Relaxed crystal structures

Ni2ZrS4 (P63/mmc), relaxed in r2SCAN+rVV10:
{"group": "P6_3/mmc", "cell": {"a": 3.575, "c": 22.021}, "sites": [["Ni", "4f", "1/3", "2/3", 0.1699], ["Zr", "2a", 0, 0, 0], ["S", "4e", 0, 0, 0.1992], ["S", "4f", "1/3", "2/3", 0.0692]]}

Ni2ZrS4 (P4122), relaxed in r2SCAN+rVV10:
{"group": "P4_122", "cell": {"a": 7.071, "c": 10.03}, "sites": [["Ni", "4a", 0, 0.2478, 0], ["Zr", "4b", 0.5, 0.2358, 0], ["Ni", "4c", 0.238, 0.238, 0.375], ["S", "8d", -0.0023, 0.2326, 0.2345], ["S", "8d", 0.5054, 0.2421, 0.255]]}

Ni2ZrS4 (P2/m), relaxed in r2SCAN+rVV10:
{"group": "P2/m", "cell": {"a": 6.049, "b": 3.544, "c": 5.64, "beta": 89.9}, "sites": [["Ni", "1a", 0, 0, 0], ["Ni", "1c", 0, 0, 0.5], ["Zr", "1e", 0.5, 0.5, 0], ["S", "2m", 0.3206, 0, 0.2561], ["S", "2n", 0.8492, 0.5, 0.2571]]}

Ni2ZrS4 (I41/a), relaxed in r2SCAN+rVV10:
{"group": "I4_1/a", "origin": 2, "cell": {"a": 6.411, "c": 11.079}, "sites": [["Zr", "4b", 0, 0.25, 0.625], ["Ni", "8c", 0, 0, 0], ["S", "16f", 0.2985, 0.1002, 0.0731]]}

Ni2ZrS4 (P3m1), relaxed in r2SCAN+rVV10:
{"group": "P3m1", "cell": {"a": 3.555, "c": 122.822}, "sites": [["Zr", "1a", 0, 0, 0], ["Zr", "1a", 0, 0, 0.0483], ["Zr", "1a", 0, 0, 0.0967], ["Zr", "1a", 0, 0, 0.1451], ["Zr", "1a", 0, 0, 0.1935], ["Zr", "1a", 0, 0, 0.2418], ["Zr", "1a", 0, 0, 0.2902], ["Zr", "1a", 0, 0, 0.3386], ["Zr", "1a", 0, 0, 0.387], ["Zr", "1a", 0, 0, 0.4353], ["Zr", "1a", 0, 0, 0.4834], ["Ni", "1a", 0, 0, 0.5078], ["Ni", "1a", 0, 0, 0.5291], ["Ni", "1a", 0, 0, 0.5504], ["Ni", "1a", 0, 0, 0.5718], ["Ni", "1a", 0, 0, 0.5932], ["Ni", "1a", 0, 0, 0.6145], ["Ni", "1a", 0, 0, 0.6359], ["Ni", "1a", 0, 0, 0.6573], ["Ni", "1a", 0, 0, 0.6787], ["Ni", "1a", 0, 0, 0.7001], ["Ni", "1a", 0, 0, 0.7214], ["Ni", "1a", 0, 0, 0.7428], ["Ni", "1a", 0, 0, 0.7642], ["Ni", "1a", 0, 0, 0.7856], ["Ni", "1a", 0, 0, 0.807], ["Ni", "1a", 0, 0, 0.8283], ["Ni", "1a", 0, 0, 0.8497], ["Ni", "1a", 0, 0, 0.8711], ["Ni", "1a", 0, 0, 0.8924], ["Ni", "1a", 0, 0, 0.9138], ["Ni", "1a", 0, 0, 0.935], ["Ni", "1a", 0, 0, 0.9565], ["S", "1b", "1/3", "2/3", 0.0122], ["S", "1b", "1/3", "2/3", 0.0605], ["S", "1b", "1/3", "2/3", 0.1089], ["S", "1b", "1/3", "2/3", 0.1573], ["S", "1b", "1/3", "2/3", 0.2056], ["S", "1b", "1/3", "2/3", 0.254], ["S", "1b", "1/3", "2/3", 0.3024], ["S", "1b", "1/3", "2/3", 0.3508], ["S", "1b", "1/3", "2/3", 0.3992], ["S", "1b", "1/3", "2/3", 0.4476], ["S", "1b", "1/3", "2/3", 0.497], ["S", "1b", "1/3", "2/3", 0.5397], ["S", "1b", "1/3", "2/3", 0.5825], ["S", "1b", "1/3", "2/3", 0.6252], ["S", "1b", "1/3", "2/3", 0.668], ["S", "1b", "1/3", "2/3", 0.7107], ["S", "1b", "1/3", "2/3", 0.7535], ["S", "1b", "1/3", "2/3", 0.7962], ["S", "1b", "1/3", "2/3", 0.839], ["S", "1b", "1/3", "2/3", 0.8817], ["S", "1b", "1/3", "2/3", 0.9244], ["S", "1b", "1/3", "2/3", 0.9649], ["S", "1c", "2/3", "1/3", 0.9878], ["S", "1c", "2/3", "1/3", 0.0361], ["S", "1c", "2/3", "1/3", 0.0845], ["S", "1c", "2/3", "1/3", 0.1329], ["S", "1c", "2/3", "1/3", 0.1813], ["S", "1c", "2/3", "1/3", 0.2296], ["S", "1c", "2/3", "1/3", 0.278], ["S", "1c", "2/3", "1/3", 0.3264], ["S", "1c", "2/3", "1/3", 0.3748], ["S", "1c", "2/3", "1/3", 0.4232], ["S", "1c", "2/3", "1/3", 0.4714], ["S", "1c", "2/3", "1/3", 0.5183], ["S", "1c", "2/3", "1/3", 0.5611], ["S", "1c", "2/3", "1/3", 0.6038], ["S", "1c", "2/3", "1/3", 0.6466], ["S", "1c", "2/3", "1/3", 0.6893], ["S", "1c", "2/3", "1/3", 0.7321], ["S", "1c", "2/3", "1/3", 0.7749], ["S", "1c", "2/3", "1/3", 0.8176], ["S", "1c", "2/3", "1/3", 0.8604], ["S", "1c", "2/3", "1/3", 0.9031], ["S", "1c", "2/3", "1/3", 0.9452]]}

Ni2ZrS4 (P2/m), relaxed in r2SCAN+rVV10:
{"group": "P2/m", "cell": {"a": 67.493, "b": 3.567, "c": 5.512, "beta": 90.36}, "sites": [["Ni", "1a", 0, 0, 0], ["Ni", "1c", 0, 0, 0.5], ["Ni", "2n", 0.0433, 0.5, 0.0028], ["Ni", "2n", 0.0433, 0.5, 0.5028], ["Ni", "2m", 0.0866, 0, 0.0056], ["Ni", "2m", 0.0866, 0, 0.5056], ["Ni", "2n", 0.1299, 0.5, 0.0085], ["Ni", "2n", 0.1299, 0.5, 0.5082], ["Ni", "2m", 0.1732, 0, 0.0106], ["Ni", "2m", 0.1731, 0, 0.5123], ["Ni", "2n", 0.2169, 0.5, 0.0142], ["Ni", "2n", 0.2163, 0.5, 0.5132], ["Zr", "2m", 0.2611, 0, 0.0162], ["Zr", "2n", 0.309, 0.5, 0.0135], ["Zr", "2m", 0.3568, 0, 0.0082], ["Zr", "2n", 0.4045, 0.5, 0.0054], ["Zr", "2m", 0.4523, 0, 0.0027], ["Zr", "1e", 0.5, 0.5, 0], ["S", "2n", 0.8125, 0.5, 0.2379], ["S", "2m", 0.8559, 0, 0.2405], ["S", "2n", 0.8991, 0.5, 0.2435], ["S", "2m", 0.9424, 0, 0.2463], ["S", "2n", 0.9857, 0.5, 0.249], ["S", "2m", 0.029, 0, 0.2519], ["S", "2n", 0.0723, 0.5, 0.2547], ["S", "2m", 0.1156, 0, 0.2576], ["S", "2n", 0.1589, 0.5, 0.2601], ["S", "2m", 0.2019, 0, 0.263], ["S", "2n", 0.2454, 0.5, 0.2787], ["S", "2m", 0.2931, 0, 0.2748], ["S", "2n", 0.3409, 0.5, 0.2709], ["S", "2m", 0.3885, 0, 0.2674], ["S", "2n", 0.4363, 0.5, 0.2646], ["S", "2m", 0.484, 0, 0.262], ["S", "2n", 0.5318, 0.5, 0.2593], ["S", "2m", 0.5795, 0, 0.2566], ["S", "2n", 0.6273, 0.5, 0.2538], ["S", "2m", 0.6751, 0, 0.2497], ["S", "2n", 0.7229, 0.5, 0.2436], ["S", "2m", 0.7704, 0, 0.2423]]}

Ni2ZrS4 (Cmmm), relaxed in r2SCAN+rVV10:
{"group": "Cmmm", "cell": {"a": 6.912, "b": 9.847, "c": 3.539}, "sites": [["Zr", "2a", 0, 0, 0], ["Ni", "4f", 0.25, 0.25, 0.5], ["S", "4h", 0.2616, 0, 0.5], ["S", "4i", 0, 0.2586, 0]]}

Ni2ZrS4 (P21/m), relaxed in r2SCAN+rVV10:
{"group": "P2_1/m", "cell": {"a": 11.546, "b": 3.484, "c": 12.108, "beta": 110.61}, "sites": [["Ni", "2e", 0.0356, 0.25, 0.3995], ["Ni", "2e", 0.2311, 0.25, 0.8944], ["Ni", "2e", 0.3906, 0.25, 0.396], ["Ni", "2e", 0.6986, 0.25, 0.3606], ["Zr", "2e", 0.4837, 0.25, 0.1585], ["Zr", "2e", 0.9262, 0.25, 0.8384], ["S", "2e", 0.13, 0.25, 0.0323], ["S", "2e", 0.1822, 0.25, 0.3222], ["S", "2e", 0.3307, 0.25, 0.7546], ["S", "2e", 0.5971, 0.25, 0.475], ["S", "2e", 0.6183, 0.25, 0.0158], ["S", "2e", 0.6306, 0.25, 0.7573], ["S", "2e", 0.8907, 0.25, 0.4786], ["S", "2e", 0.9162, 0.25, 0.2066]]}
